Relaxed structures: Al0.125Ga0.875N/Al0.3125Ga0.6875N on AlN(0001)

Each layer is strained to the substrate's lattice, and an alloy is one quasirandom cell.

A superlattice of the two layers (Al10Ga38N48), relaxed in r2SCAN:
96
Lattice="6.204 0 0 -3.102 5.3728 0 0 0 31.1416" pbc="T T T"
N -0.003 1.832 0.598
N 3.105 1.791 0.633
N -1.517 4.459 0.664
N 1.517 4.462 0.657
Ga 1.543 0.902 1.295
Ga 4.661 0.9 1.301
Al 0.001 3.575 1.288
Ga 3.101 3.584 1.307
N 1.549 0.898 3.237
N 4.655 0.897 3.24
N 0.001 3.578 3.177
N 3.102 3.581 3.248
Ga 0.001 1.8 3.906
Ga 3.102 1.789 3.917
Ga -1.541 4.474 3.9
Ga 1.542 4.474 3.903
N 0 1.794 5.845
N -1.546 4.478 5.848
N 1.546 4.478 5.85
N 3.102 1.787 5.861
Ga 1.546 0.895 6.533
Ga 4.658 0.896 6.534
Ga 0 3.579 6.535
Ga 3.102 3.585 6.519
N 1.514 0.913 8.484
N 4.69 0.913 8.484
N -0.001 3.542 8.479
N 3.102 3.585 8.459
Al 0 1.794 9.131
Ga 3.102 1.79 9.126
Ga -1.548 4.476 9.14
Ga 1.548 4.476 9.138
N 0 1.831 11.023
N 3.101 1.792 11.061
N -1.518 4.458 11.087
N 1.518 4.457 11.083
Ga 1.543 0.9 11.724
Ga 4.661 0.899 11.719
Al 0.001 3.573 11.713
Ga 3.101 3.583 11.736
N 0.003 3.576 13.603
N 1.549 0.898 13.666
N 4.655 0.895 13.656
N 3.1 3.579 13.676
Ga -0.003 1.796 14.333
Ga 3.105 1.785 14.341
Ga -1.541 4.472 14.321
Ga 1.541 4.476 14.331
N -0.035 1.772 16.277
N 3.136 1.766 16.29
N -1.545 4.476 16.26
N 1.546 4.516 16.282
Ga 1.548 0.896 16.937
Al 4.656 0.895 16.931
Ga 0.001 3.577 16.942
Ga 3.101 3.581 16.924
N 4.689 0.914 18.824
N 1.518 0.914 18.884
N 0.001 3.542 18.884
N 3.103 3.582 18.861
Al -0.006 1.787 19.512
Ga 3.109 1.785 19.523
Ga -1.548 4.477 19.533
Ga 1.55 4.484 19.521
N -0.003 1.791 21.399
N 3.104 1.79 21.468
N -1.549 4.475 21.471
N 1.549 4.478 21.46
Ga 1.54 0.9 22.126
Ga 4.663 0.898 22.129
Ga 0.002 3.571 22.136
Ga 3.099 3.583 22.14
N 1.514 0.881 24.075
N 4.69 0.877 24.071
N 0.002 3.578 24.097
N 3.099 3.62 24.087
Al -0.003 1.791 24.7
Ga 3.104 1.787 24.71
Al -1.549 4.479 24.686
Al 1.548 4.481 24.699
N -0.036 1.772 26.581
N -1.549 4.481 26.563
N 1.547 4.521 26.586
N 3.134 1.77 26.651
Ga 1.539 0.895 27.271
Al 4.663 0.894 27.262
Ga 0 3.58 27.255
Ga 3.101 3.593 27.257
N 1.513 0.913 29.215
N 4.694 0.914 29.155
N 0.001 3.543 29.199
N 3.103 3.589 29.191
Al -0.006 1.792 29.845
Ga 3.11 1.787 29.837
Ga -1.545 4.477 29.864
Ga 1.547 4.485 29.853
